Relaxed structures from a DFT study of the etch step (*O)2SiF2 + HF(g) + NH3(g) → (*O)SiF3 + *OH + NH3(g) (HF breaking the Si-O back bond, with NH3 as the proton's relay) on amorphous SiO2 with 4.1 F per nm²

They can include metastable forms, forms that only their symmetry keeps from distorting, and reference structures, such as a clean host or a free molecule. Many lattices were held, and may come from another functional. Learned potentials proposed many of the starting structures, and made any amorphous part.

A slab (7 F, 10 H, 1 N, 54 O and 29 Si atoms), relaxed in r2SCAN+rVV10 with the first 34 atoms held:
101
Lattice="12.0481 0 0 -0.1842 12.0409 0 0 0 27.5" pbc="T T F"
H 6.495 8.504 6
H 1.397 2.37 6.221
H 5.891 4.253 6.189
H 11.44 11.547 6.235
O 0.269 11.591 6.618
O 0.771 2.226 6.933
O 8.161 3.645 7.092
H 10.633 4.226 7.212
Si 6.606 3.958 7.436
Si 6.571 8.685 7.449
Si 0.771 0.764 7.654
O 7.192 10.182 7.743
H 2.94 4.14 7.884
Si 9.444 3.98 8.027
O 5.941 2.668 8.148
O 7.549 7.546 8.092
O 5.076 8.57 8.086
O 2.237 0.405 8.21
O 6.488 5.182 8.481
O 9.145 0.083 8.704
O 11.695 0.874 8.784
O 9.067 5.368 8.81
O 3.884 10.753 8.875
O 9.703 2.679 8.951
Si 7.654 6.183 8.968
Si 7.948 10.878 9
Si 3.326 0.06 9.347
Si 10.2 1.178 9.301
Si 4.285 9.267 9.312
O 8.806 9.659 9.647
O 2.968 8.441 9.835
O 6.863 11.426 10.101
O 5.329 9.28 10.562
O 2.308 11.819 10.685
Si 3.022 4.292 9.325
O 3.024 5.888 9.449
O 4.473 1.162 9.662
Si 5.367 2.514 9.669
O 4.389 3.746 9.992
O 1.812 3.573 10.136
O 7.328 6.46 10.523
Si 2.863 7.015 10.563
O 6.534 2.616 10.806
O 10.344 1.093 10.904
Si 9.175 9.475 11.219
O 1.412 6.778 11.253
O 11.747 3.263 11.546
O 10.653 10.042 11.484
O 4.141 7.023 11.573
Si 1.317 3.3 11.658
O 9.018 7.969 11.74
Si 7.102 11.495 11.707
O 9.048 3.185 11.756
Si 10.456 2.373 11.901
Si 4.982 8.384 11.916
Si 7.616 2.447 12.003
Si 7.68 7.064 11.981
Si 1.998 0.282 12.133
O 7.956 0.866 12.065
O 8.152 10.356 12.111
O 1.972 1.912 12.218
O 0.3 11.831 12.351
O 6.422 7.977 12.51
O 1.726 4.562 12.615
Si 1.165 6.091 12.705
O 5.834 11.344 12.715
Si 11.415 10.607 12.78
O 3.985 9.235 12.87
O 7.994 5.957 13.072
O 11.681 6.076 13.248
O 0.207 9.35 13.338
O 2.709 11.575 13.259
O 10.709 1.832 13.4
O 7.148 2.795 13.515
O 1.903 7.153 13.704
O 10.364 11.234 13.898
Si 3.322 10.235 13.953
Si 1.099 8.425 14.341
Si 5.841 11.385 14.35
Si 10.256 0.72 14.452
Si 8.074 5.863 14.716
Si 11.201 6.419 14.779
O 6.167 0.826 14.919
O 8.73 0.996 14.864
Si 7.372 1.905 14.853
O 9.657 6.783 14.854
O 2.235 9.447 14.875
F 7.061 10.503 14.862
O 4.502 10.733 14.931
F 6.664 5.101 14.983
F 8.938 4.547 15.117
H 9.653 9.916 15.147
O -0.003 7.743 15.327
H 9.454 8.222 15.418
F 7.486 7.182 15.495
F 11.638 5.216 15.698
F 11.137 0.831 15.753
N 9.315 9.212 15.814
H 8.314 9.345 15.952
F 7.307 2.718 16.181
H 9.819 9.303 16.691

A slab (7 F, 10 H, 1 N, 54 O and 29 Si atoms), relaxed in r2SCAN+rVV10 with the first 34 atoms held:
101
Lattice="12.0481 0 0 -0.1842 12.0409 0 0 0 27.5" pbc="T T F"
H 6.495 8.504 6
H 1.397 2.37 6.221
H 5.891 4.253 6.189
H 11.44 11.547 6.235
O 0.269 11.591 6.618
O 0.771 2.226 6.933
O 8.161 3.645 7.092
H 10.633 4.226 7.212
Si 6.606 3.958 7.436
Si 6.571 8.685 7.449
Si 0.771 0.764 7.654
O 7.192 10.182 7.743
H 2.94 4.14 7.884
Si 9.444 3.98 8.027
O 5.941 2.668 8.148
O 7.549 7.546 8.092
O 5.076 8.57 8.086
O 2.237 0.405 8.21
O 6.488 5.182 8.481
O 9.145 0.083 8.704
O 11.695 0.874 8.784
O 9.067 5.368 8.81
O 3.884 10.753 8.875
O 9.703 2.679 8.951
Si 7.654 6.183 8.968
Si 7.948 10.878 9
Si 3.326 0.06 9.347
Si 10.2 1.178 9.301
Si 4.285 9.267 9.312
O 8.806 9.659 9.647
O 2.968 8.441 9.835
O 6.863 11.426 10.101
O 5.329 9.28 10.562
O 2.308 11.819 10.685
Si 3.018 4.298 9.33
O 3.018 5.894 9.462
O 4.473 1.163 9.662
Si 5.363 2.516 9.669
O 4.389 3.751 9.991
O 1.813 3.588 10.152
O 7.285 6.458 10.513
Si 2.846 7.021 10.576
O 6.524 2.619 10.819
O 10.336 1.083 10.903
Si 9.183 9.454 11.222
O 1.4 6.787 11.271
O 11.731 3.269 11.531
O 10.671 9.969 11.513
O 4.127 7.035 11.585
O 9.049 3.183 11.736
Si 1.299 3.316 11.668
O 8.981 7.938 11.723
Si 7.111 11.485 11.704
Si 10.455 2.365 11.897
Si 4.953 8.407 11.917
Si 7.623 2.446 11.999
Si 7.626 7.084 11.957
Si 1.989 0.283 12.133
O 7.944 0.864 12.084
O 8.168 10.353 12.1
O 1.941 1.915 12.217
O 0.307 11.79 12.345
O 6.392 8 12.519
O 1.676 4.579 12.639
Si 1.154 6.127 12.743
O 5.844 11.321 12.706
Si 11.423 10.567 12.81
O 3.967 9.272 12.857
O 7.808 5.919 13.053
O 11.684 6.164 13.317
O 2.727 11.618 13.269
O 10.699 1.836 13.398
O 0.246 9.336 13.378
O 7.209 2.821 13.53
O 1.954 7.176 13.706
O 10.37 11.23 13.882
Si 3.342 10.279 13.959
Si 5.886 11.36 14.341
Si 10.291 0.696 14.448
Si 1.169 8.445 14.384
Si 7.371 5.805 14.597
F 5.979 5.075 14.678
O 9.694 7.264 14.698
Si 7.409 1.875 14.844
Si 11.152 6.64 14.801
F 7.107 10.491 14.842
O 6.198 0.816 14.887
O 8.77 0.992 14.893
O 2.288 9.486 14.902
O 4.541 10.737 14.932
F 7.107 7.176 15.323
F 8.411 4.941 15.383
O 0.148 7.756 15.432
H 9.488 8.042 15.359
F 11.196 0.84 15.728
F 11.235 5.373 15.736
H 9.086 10.067 15.787
F 7.308 2.737 16.142
N 9.211 9.224 16.336
H 8.344 9.062 16.836
H 9.949 9.388 17.012

A slab (7 F, 10 H, 1 N, 54 O and 29 Si atoms), relaxed in r2SCAN+rVV10 with the first 34 atoms held:
101
Lattice="12.0481 0 0 -0.1842 12.0409 0 0 0 27.5" pbc="T T F"
H 6.495 8.504 6
H 1.397 2.37 6.221
H 5.891 4.253 6.189
H 11.44 11.547 6.235
O 0.269 11.591 6.618
O 0.771 2.226 6.933
O 8.161 3.645 7.092
H 10.633 4.226 7.212
Si 6.606 3.958 7.436
Si 6.571 8.685 7.449
Si 0.771 0.764 7.654
O 7.192 10.182 7.743
H 2.94 4.14 7.884
Si 9.444 3.98 8.027
O 5.941 2.668 8.148
O 7.549 7.546 8.092
O 5.076 8.57 8.086
O 2.237 0.405 8.21
O 6.488 5.182 8.481
O 9.145 0.083 8.704
O 11.695 0.874 8.784
O 9.067 5.368 8.81
O 3.884 10.753 8.875
O 9.703 2.679 8.951
Si 7.654 6.183 8.968
Si 7.948 10.878 9
Si 3.326 0.06 9.347
Si 10.2 1.178 9.301
Si 4.285 9.267 9.312
O 8.806 9.659 9.647
O 2.968 8.441 9.835
O 6.863 11.426 10.101
O 5.329 9.28 10.562
O 2.308 11.819 10.685
Si 3.017 4.286 9.331
O 3 5.882 9.483
O 4.479 1.16 9.608
Si 5.366 2.509 9.671
O 4.385 3.748 10.001
O 1.8 3.583 10.144
O 7.299 6.463 10.518
Si 2.839 7.027 10.576
O 6.61 2.686 10.717
O 10.33 1.086 10.904
Si 9.194 9.483 11.218
O 1.388 6.817 11.281
O 11.701 3.303 11.515
O 10.686 9.992 11.48
Si 1.267 3.311 11.649
O 4.12 7.029 11.595
O 9.002 7.968 11.744
Si 7.094 11.485 11.71
O 9.044 3.178 11.758
Si 10.449 2.365 11.903
Si 4.963 8.406 11.924
Si 7.6 2.451 11.967
Si 7.66 7.089 11.953
Si 2.009 0.3 12.135
O 7.905 0.873 12.079
O 8.181 10.372 12.096
O 1.887 1.93 12.233
O 0.316 11.814 12.312
F 4.662 1.767 12.391
O 6.394 7.945 12.528
O 1.663 4.587 12.623
H 4.516 4.753 12.733
Si 1.132 6.13 12.73
O 5.86 11.259 12.733
H 4.546 2.698 12.836
Si 11.435 10.601 12.774
O 3.974 9.248 12.88
O 7.974 5.918 13.018
O 11.66 6.135 13.322
O 0.268 9.354 13.312
O 2.696 11.592 13.279
O 10.746 1.829 13.388
N 4.455 4.016 13.433
O 7.151 2.843 13.488
O 1.901 7.153 13.746
H 3.586 4.157 13.936
O 10.386 11.239 13.856
Si 3.342 10.277 13.969
H 5.229 4.145 14.077
Si 10.302 0.695 14.438
Si 1.133 8.476 14.361
Si 5.896 11.361 14.366
F 9.241 4.235 14.544
Si 8.543 5.649 14.49
O 8.78 1.036 14.844
Si 7.413 1.895 14.796
O 6.218 0.825 14.901
Si 11.269 6.513 14.872
O 9.67 6.713 14.941
O 2.279 9.468 14.903
F 7.108 10.498 14.888
O 4.532 10.749 14.943
O 0.029 7.831 15.373
F 7.348 5.672 15.503
F 11.189 0.842 15.728
F 11.688 5.312 15.8
F 7.321 2.842 16.044

A slab (7 F, 10 H, 1 N, 54 O and 29 Si atoms), relaxed in r2SCAN+rVV10 with the first 34 atoms held:
101
Lattice="12.0481 0 0 -0.1842 12.0409 0 0 0 27.5" pbc="T T F"
H 6.495 8.504 6
H 1.397 2.37 6.221
H 5.891 4.253 6.189
H 11.44 11.547 6.235
O 0.269 11.591 6.618
O 0.771 2.226 6.933
O 8.161 3.645 7.092
H 10.633 4.226 7.212
Si 6.606 3.958 7.436
Si 6.571 8.685 7.449
Si 0.771 0.764 7.654
O 7.192 10.182 7.743
H 2.94 4.14 7.884
Si 9.444 3.98 8.027
O 5.941 2.668 8.148
O 7.549 7.546 8.092
O 5.076 8.57 8.086
O 2.237 0.405 8.21
O 6.488 5.182 8.481
O 9.145 0.083 8.704
O 11.695 0.874 8.784
O 9.067 5.368 8.81
O 3.884 10.753 8.875
O 9.703 2.679 8.951
Si 7.654 6.183 8.968
Si 7.948 10.878 9
Si 3.326 0.06 9.347
Si 10.2 1.178 9.301
Si 4.285 9.267 9.312
O 8.806 9.659 9.647
O 2.968 8.441 9.835
O 6.863 11.426 10.101
O 5.329 9.28 10.562
O 2.308 11.819 10.685
Si 3.009 4.292 9.33
O 2.998 5.888 9.479
O 4.472 1.154 9.657
Si 5.36 2.509 9.661
O 4.368 3.727 9.98
O 1.79 3.595 10.151
O 7.344 6.475 10.515
Si 2.839 7.027 10.579
O 6.541 2.565 10.773
O 10.345 1.106 10.904
Si 9.183 9.485 11.222
O 1.389 6.803 11.29
O 10.671 10.019 11.492
O 11.725 3.291 11.571
O 4.097 7.051 11.609
Si 1.295 3.314 11.667
O 9.005 7.98 11.749
Si 7.115 11.515 11.709
O 9.032 3.2 11.768
Si 10.439 2.376 11.914
Si 4.983 8.389 11.918
Si 7.59 2.467 11.997
Si 7.678 7.062 11.968
Si 2.007 0.29 12.134
O 7.963 0.886 12.078
O 8.162 10.371 12.101
O 1.958 1.925 12.222
F 5.832 4.852 12.207
O 0.327 11.809 12.361
O 6.406 7.922 12.534
O 1.709 4.578 12.645
Si 1.17 6.118 12.745
O 5.861 11.361 12.737
Si 11.421 10.596 12.797
O 4.023 9.262 12.885
H 5.313 4.959 13.068
O 8.126 5.975 13.067
O 0.247 9.338 13.33
O 2.759 11.622 13.258
O 10.71 1.827 13.401
O 11.713 6.117 13.378
O 7.125 2.788 13.524
O 1.946 7.166 13.742
O 10.379 11.237 13.882
Si 3.376 10.289 13.956
N 4.556 5.147 14.349
H 3.976 5.98 14.312
Si 1.156 8.481 14.359
Si 5.92 11.363 14.378
Si 10.294 0.695 14.461
H 3.942 4.362 14.54
Si 8.605 5.674 14.547
F 9.223 4.223 14.627
Si 7.414 1.887 14.846
F 7.13 10.473 14.85
O 8.78 1.025 14.902
Si 11.354 6.486 14.938
O 2.292 9.497 14.877
O 4.555 10.746 14.948
O 6.225 0.806 14.973
H 5.195 5.242 15.132
O 9.761 6.678 15.06
O 0.107 7.819 15.414
F 7.389 5.763 15.54
F 11.207 0.849 15.733
F 11.815 5.289 15.85
F 7.319 2.843 16.088

A slab (7 F, 10 H, 1 N, 54 O and 29 Si atoms), relaxed in r2SCAN+rVV10 with the first 34 atoms held:
101
Lattice="12.0481 0 0 -0.1842 12.0409 0 0 0 27.5" pbc="T T F"
H 6.495 8.504 6
H 1.397 2.37 6.221
H 5.891 4.253 6.189
H 11.44 11.547 6.235
O 0.269 11.591 6.618
O 0.771 2.226 6.933
O 8.161 3.645 7.092
H 10.633 4.226 7.212
Si 6.606 3.958 7.436
Si 6.571 8.685 7.449
Si 0.771 0.764 7.654
O 7.192 10.182 7.743
H 2.94 4.14 7.884
Si 9.444 3.98 8.027
O 5.941 2.668 8.148
O 7.549 7.546 8.092
O 5.076 8.57 8.086
O 2.237 0.405 8.21
O 6.488 5.182 8.481
O 9.145 0.083 8.704
O 11.695 0.874 8.784
O 9.067 5.368 8.81
O 3.884 10.753 8.875
O 9.703 2.679 8.951
Si 7.654 6.183 8.968
Si 7.948 10.878 9
Si 3.326 0.06 9.347
Si 10.2 1.178 9.301
Si 4.285 9.267 9.312
O 8.806 9.659 9.647
O 2.968 8.441 9.835
O 6.863 11.426 10.101
O 5.329 9.28 10.562
O 2.308 11.819 10.685
Si 3.022 4.296 9.328
O 3.01 5.891 9.467
O 4.468 1.164 9.657
Si 5.358 2.513 9.656
O 4.392 3.752 9.991
O 1.819 3.579 10.143
O 7.283 6.39 10.53
Si 2.851 7.024 10.576
O 6.539 2.599 10.772
O 10.344 1.111 10.906
Si 9.188 9.466 11.224
O 1.402 6.797 11.277
O 11.733 3.305 11.511
O 10.653 10.039 11.511
O 4.129 7.032 11.588
O 9.017 7.916 11.588
O 9.032 3.194 11.743
Si 1.304 3.309 11.657
Si 7.112 11.485 11.707
Si 10.457 2.4 11.889
Si 7.697 7.063 11.937
Si 4.992 8.384 11.919
Si 7.61 2.432 11.965
Si 1.975 0.275 12.13
O 7.972 0.859 12.065
O 8.128 10.318 12.099
O 1.945 1.914 12.216
O 0.287 11.822 12.337
O 6.429 7.922 12.51
O 1.699 4.574 12.628
Si 1.164 6.113 12.732
O 5.851 11.368 12.729
Si 11.389 10.606 12.83
O 4.033 9.248 12.894
O 8.094 5.965 13.053
O 11.688 6.112 13.329
O 0.317 9.414 13.332
O 2.716 11.584 13.254
O 10.733 1.921 13.4
O 7.067 2.809 13.45
O 1.912 7.168 13.732
F 9.761 8.84 13.922
O 10.403 11.35 13.912
Si 3.355 10.265 13.96
Si 1.144 8.481 14.355
Si 5.883 11.401 14.365
Si 10.285 0.802 14.454
F 9.125 4.128 14.546
Si 8.572 5.609 14.535
Si 7.365 1.946 14.801
O 6.194 0.847 14.943
O 8.748 1.104 14.853
Si 11.363 6.449 14.899
H 9.583 9.128 14.906
O 2.307 9.457 14.91
F 7.101 10.532 14.879
O 4.532 10.769 14.941
O 9.775 6.488 15.145
O 0.059 7.82 15.385
F 7.357 5.734 15.518
F 11.122 0.964 15.782
F 11.953 5.275 15.777
F 7.259 2.896 16.043
N 9.361 9.435 16.284
H 8.413 9.186 16.543
H 9.48 10.424 16.475
H 10.005 8.92 16.874

A slab (7 F, 10 H, 1 N, 54 O and 29 Si atoms), relaxed in r2SCAN+rVV10 with the first 34 atoms held:
101
Lattice="12.0481 0 0 -0.1842 12.0409 0 0 0 27.5" pbc="T T F"
H 6.495 8.504 6
H 1.397 2.37 6.221
H 5.891 4.253 6.189
H 11.44 11.547 6.235
O 0.269 11.591 6.618
O 0.771 2.226 6.933
O 8.161 3.645 7.092
H 10.633 4.226 7.212
Si 6.606 3.958 7.436
Si 6.571 8.685 7.449
Si 0.771 0.764 7.654
O 7.192 10.182 7.743
H 2.94 4.14 7.884
Si 9.444 3.98 8.027
O 5.941 2.668 8.148
O 7.549 7.546 8.092
O 5.076 8.57 8.086
O 2.237 0.405 8.21
O 6.488 5.182 8.481
O 9.145 0.083 8.704
O 11.695 0.874 8.784
O 9.067 5.368 8.81
O 3.884 10.753 8.875
O 9.703 2.679 8.951
Si 7.654 6.183 8.968
Si 7.948 10.878 9
Si 3.326 0.06 9.347
Si 10.2 1.178 9.301
Si 4.285 9.267 9.312
O 8.806 9.659 9.647
O 2.968 8.441 9.835
O 6.863 11.426 10.101
O 5.329 9.28 10.562
O 2.308 11.819 10.685
Si 3.015 4.291 9.326
O 2.987 5.886 9.461
O 4.467 1.167 9.663
Si 5.362 2.519 9.665
O 4.388 3.756 9.989
O 1.814 3.556 10.133
O 7.327 6.458 10.519
Si 2.841 7.02 10.569
O 6.532 2.621 10.795
O 10.356 1.105 10.904
Si 9.174 9.463 11.222
O 1.393 6.797 11.276
O 11.742 3.298 11.539
O 10.66 10.011 11.5
O 4.118 7.023 11.578
O 9.044 3.188 11.748
Si 1.312 3.305 11.655
Si 7.112 11.502 11.707
O 9.009 7.961 11.754
Si 10.458 2.393 11.895
Si 4.979 8.377 11.91
Si 7.612 2.457 11.992
Si 7.676 7.042 11.989
Si 2.006 0.279 12.137
O 7.962 0.877 12.059
O 8.16 10.36 12.107
O 1.946 1.908 12.221
O 0.326 11.785 12.373
O 6.407 7.942 12.492
O 1.746 4.568 12.606
Si 1.19 6.098 12.731
O 5.855 11.356 12.728
Si 11.411 10.586 12.8
O 4.001 9.245 12.869
O 8.016 5.881 13.029
O 2.75 11.602 13.257
O 10.749 1.842 13.383
O 11.736 6.06 13.359
O 0.161 9.324 13.415
O 7.098 2.804 13.491
O 1.94 7.174 13.711
Si 3.36 10.26 13.95
O 10.35 11.25 13.886
Si 10.278 0.744 14.436
Si 1.138 8.437 14.373
Si 5.885 11.393 14.365
F 9.144 4.386 14.542
Si 8.416 5.878 14.639
O 8.756 1.04 14.846
Si 7.39 1.931 14.831
F 7.763 7.504 14.802
O 6.204 0.833 14.945
Si 11.397 6.336 14.939
O 2.262 9.484 14.869
F 7.114 10.527 14.871
O 4.541 10.738 14.936
H 9.547 9.991 15.091
O 9.851 6.572 15.182
O 0.112 7.729 15.427
H 8.655 8.564 15.403
F 11.162 0.836 15.737
F 7.328 5.397 15.697
F -0.046 5.163 15.796
N 9.341 9.278 15.803
H 10.202 8.786 16.046
F 7.335 2.79 16.129
H 8.937 9.728 16.619

A slab (7 F, 7 H, 54 O and 29 Si atoms), relaxed in r2SCAN+rVV10 with the first 34 atoms held:
97
Lattice="12.0481 0 0 -0.1842 12.0409 0 0 0 27.5" pbc="T T F"
H 6.495 8.504 6
H 1.397 2.37 6.221
H 5.891 4.253 6.189
H 11.44 11.547 6.235
O 0.269 11.591 6.618
O 0.771 2.226 6.933
O 8.161 3.645 7.092
H 10.633 4.226 7.212
Si 6.606 3.958 7.436
Si 6.571 8.685 7.449
Si 0.771 0.764 7.654
O 7.192 10.182 7.743
H 2.94 4.14 7.884
Si 9.444 3.98 8.027
O 5.941 2.668 8.148
O 7.549 7.546 8.092
O 5.076 8.57 8.086
O 2.237 0.405 8.21
O 6.488 5.182 8.481
O 9.145 0.083 8.704
O 11.695 0.874 8.784
O 9.067 5.368 8.81
O 3.884 10.753 8.875
O 9.703 2.679 8.951
Si 7.654 6.183 8.968
Si 7.948 10.878 9
Si 3.326 0.06 9.347
Si 10.2 1.178 9.301
Si 4.285 9.267 9.312
O 8.806 9.659 9.647
O 2.968 8.441 9.835
O 6.863 11.426 10.101
O 5.329 9.28 10.562
O 2.308 11.819 10.685
Si 3.016 4.294 9.33
O 2.995 5.888 9.478
O 4.471 1.165 9.662
Si 5.361 2.516 9.661
O 4.389 3.752 9.991
O 1.814 3.565 10.143
O 7.286 6.451 10.506
Si 2.839 7.026 10.583
O 6.547 2.621 10.779
O 10.356 1.109 10.904
Si 9.175 9.46 11.224
O 1.386 6.793 11.284
O 10.655 9.997 11.528
O 11.744 3.298 11.554
O 4.116 7.04 11.594
Si 1.317 3.307 11.666
O 9.008 7.932 11.679
Si 7.114 11.5 11.711
O 9.061 3.217 11.761
Si 10.472 2.378 11.908
Si 4.991 8.386 11.924
O 7.993 0.876 12.037
Si 7.627 2.445 11.968
Si 7.672 7.047 11.957
Si 1.994 0.271 12.138
O 8.135 10.333 12.1
O 1.942 1.905 12.222
O 0.318 11.776 12.366
O 6.418 7.923 12.524
O 1.734 4.574 12.621
Si 1.184 6.108 12.748
O 5.863 11.416 12.744
H 8.62 5.218 12.815
Si 11.395 10.585 12.836
O 4.046 9.267 12.895
O 7.973 5.896 13.043
O 2.749 11.602 13.251
O 10.713 1.859 13.408
O 11.732 6.058 13.414
O 0.181 9.333 13.431
O 7.151 2.84 13.465
O 1.943 7.188 13.71
O 10.345 11.272 13.883
Si 3.377 10.282 13.965
Si 1.154 8.459 14.391
Si 5.891 11.452 14.388
Si 10.264 0.725 14.464
F 8.773 8.491 14.455
Si 7.392 1.967 14.82
O 6.179 0.914 14.949
O 8.743 1.078 14.859
O 2.295 9.489 14.88
F 7.117 10.605 14.893
O 4.542 10.799 14.948
Si 11.493 6.329 15.018
O 9.927 6.361 15.363
O 0.165 7.727 15.462
Si 8.791 7.462 15.64
F 11.151 0.883 15.751
F 0.087 5.13 15.806
F 7.391 6.798 15.804
F 7.381 2.965 16.024
F 9.113 8.253 16.953

A slab (7 F, 7 H, 54 O and 29 Si atoms), relaxed in r2SCAN+rVV10 with the first 34 atoms held:
97
Lattice="12.0481 0 0 -0.1842 12.0409 0 0 0 27.5" pbc="T T F"
H 6.495 8.504 6
H 1.397 2.37 6.221
H 5.891 4.253 6.189
H 11.44 11.547 6.235
O 0.269 11.591 6.618
O 0.771 2.226 6.933
O 8.161 3.645 7.092
H 10.633 4.226 7.212
Si 6.606 3.958 7.436
Si 6.571 8.685 7.449
Si 0.771 0.764 7.654
O 7.192 10.182 7.743
H 2.94 4.14 7.884
Si 9.444 3.98 8.027
O 5.941 2.668 8.148
O 7.549 7.546 8.092
O 5.076 8.57 8.086
O 2.237 0.405 8.21
O 6.488 5.182 8.481
O 9.145 0.083 8.704
O 11.695 0.874 8.784
O 9.067 5.368 8.81
O 3.884 10.753 8.875
O 9.703 2.679 8.951
Si 7.654 6.183 8.968
Si 7.948 10.878 9
Si 3.326 0.06 9.347
Si 10.2 1.178 9.301
Si 4.285 9.267 9.312
O 8.806 9.659 9.647
O 2.968 8.441 9.835
O 6.863 11.426 10.101
O 5.329 9.28 10.562
O 2.308 11.819 10.685
Si 3.018 4.297 9.329
O 2.995 5.89 9.476
O 4.468 1.167 9.661
Si 5.358 2.518 9.658
O 4.392 3.757 9.99
O 1.821 3.564 10.141
O 7.275 6.461 10.506
Si 2.832 7.027 10.581
O 6.541 2.621 10.776
O 10.357 1.091 10.903
Si 9.172 9.461 11.227
O 1.379 6.796 11.279
O 11.749 3.288 11.533
O 10.651 9.996 11.537
O 4.108 7.041 11.596
O 9.067 3.192 11.702
Si 1.318 3.308 11.662
O 9.003 7.935 11.696
Si 7.105 11.499 11.71
Si 10.472 2.378 11.89
Si 7.64 2.457 11.948
Si 4.98 8.39 11.923
Si 7.671 7.05 11.958
Si 1.991 0.275 12.136
O 7.96 0.879 12.07
O 8.132 10.338 12.1
O 1.947 1.909 12.222
O 0.314 11.781 12.366
O 6.403 7.919 12.523
O 1.728 4.579 12.617
Si 1.176 6.114 12.746
O 5.844 11.393 12.728
Si 11.387 10.596 12.842
O 4.036 9.268 12.897
O 8.091 5.913 13.019
O 2.743 11.606 13.252
O 10.71 1.874 13.397
O 7.172 2.905 13.445
H 7.433 5.338 13.421
O 11.732 6.067 13.419
O 0.172 9.348 13.448
O 1.94 7.198 13.702
O 10.335 11.292 13.883
Si 3.372 10.287 13.966
Si 1.151 8.464 14.394
Si 5.882 11.468 14.368
Si 10.259 0.749 14.457
F 8.726 8.465 14.503
Si 7.387 1.998 14.79
O 6.168 0.948 14.883
O 8.74 1.117 14.86
O 2.295 9.491 14.885
F 7.117 10.646 14.892
O 4.54 10.813 14.945
Si 11.497 6.326 15.022
O 9.94 6.353 15.401
O 0.17 7.725 15.467
Si 8.736 7.38 15.636
F 11.146 0.907 15.745
F 7.367 6.62 15.672
F 0.102 5.127 15.803
F 7.337 2.994 15.998
F 8.904 8.121 17.005

A slab (7 F, 7 H, 54 O and 29 Si atoms), relaxed in r2SCAN+rVV10 with the first 34 atoms held:
97
Lattice="12.0481 0 0 -0.1842 12.0409 0 0 0 27.5" pbc="T T F"
H 6.495 8.504 6
H 1.397 2.37 6.221
H 5.891 4.253 6.189
H 11.44 11.547 6.235
O 0.269 11.591 6.618
O 0.771 2.226 6.933
O 8.161 3.645 7.092
H 10.633 4.226 7.212
Si 6.606 3.958 7.436
Si 6.571 8.685 7.449
Si 0.771 0.764 7.654
O 7.192 10.182 7.743
H 2.94 4.14 7.884
Si 9.444 3.98 8.027
O 5.941 2.668 8.148
O 7.549 7.546 8.092
O 5.076 8.57 8.086
O 2.237 0.405 8.21
O 6.488 5.182 8.481
O 9.145 0.083 8.704
O 11.695 0.874 8.784
O 9.067 5.368 8.81
O 3.884 10.753 8.875
O 9.703 2.679 8.951
Si 7.654 6.183 8.968
Si 7.948 10.878 9
Si 3.326 0.06 9.347
Si 10.2 1.178 9.301
Si 4.285 9.267 9.312
O 8.806 9.659 9.647
O 2.968 8.441 9.835
O 6.863 11.426 10.101
O 5.329 9.28 10.562
O 2.308 11.819 10.685
Si 3.007 4.297 9.331
O 2.991 5.891 9.473
O 4.47 1.164 9.66
Si 5.356 2.518 9.66
O 4.379 3.75 9.99
O 1.8 3.585 10.151
O 7.296 6.483 10.498
Si 2.84 7.026 10.582
O 6.537 2.621 10.783
O 10.34 1.116 10.905
Si 9.18 9.469 11.225
O 1.389 6.803 11.287
O 10.657 10.02 11.513
O 11.725 3.299 11.558
O 4.124 7.031 11.585
Si 1.299 3.32 11.673
O 9.009 7.953 11.734
Si 7.108 11.494 11.708
O 9.035 3.211 11.788
Si 10.455 2.378 11.92
Si 4.991 8.38 11.921
O 7.976 0.87 12.047
Si 7.599 2.436 11.986
Si 7.676 7.046 11.962
Si 2.002 0.286 12.137
O 8.141 10.34 12.101
O 1.946 1.922 12.217
O 0.321 11.803 12.367
O 6.416 7.913 12.534
O 1.697 4.588 12.635
H 8.584 5.139 12.659
O 5.856 11.378 12.732
Si 1.169 6.131 12.755
Si 11.4 10.607 12.822
O 4.024 9.258 12.874
O 7.997 5.838 12.979
O 2.765 11.618 13.248
O 10.712 1.847 13.41
O 11.711 6.126 13.407
O 0.202 9.354 13.388
O 7.084 2.803 13.477
O 1.939 7.202 13.719
Si 3.381 10.283 13.95
O 10.345 11.273 13.88
Si 1.156 8.49 14.377
Si 5.91 11.388 14.376
Si 10.255 0.725 14.471
Si 7.358 1.93 14.828
F 9.194 4.101 14.836
F 7.148 10.54 14.847
O 6.181 0.84 14.949
O 8.734 1.08 14.869
O 2.291 9.515 14.874
O 4.562 10.74 14.94
Si 11.462 6.425 15.006
O 9.894 6.502 15.353
O 0.15 7.803 15.454
F 7.404 5.799 15.722
F 11.137 0.873 15.762
F 0.039 5.216 15.806
Si 8.884 5.327 15.789
F 7.241 2.881 16.071
F 9.186 4.865 17.252
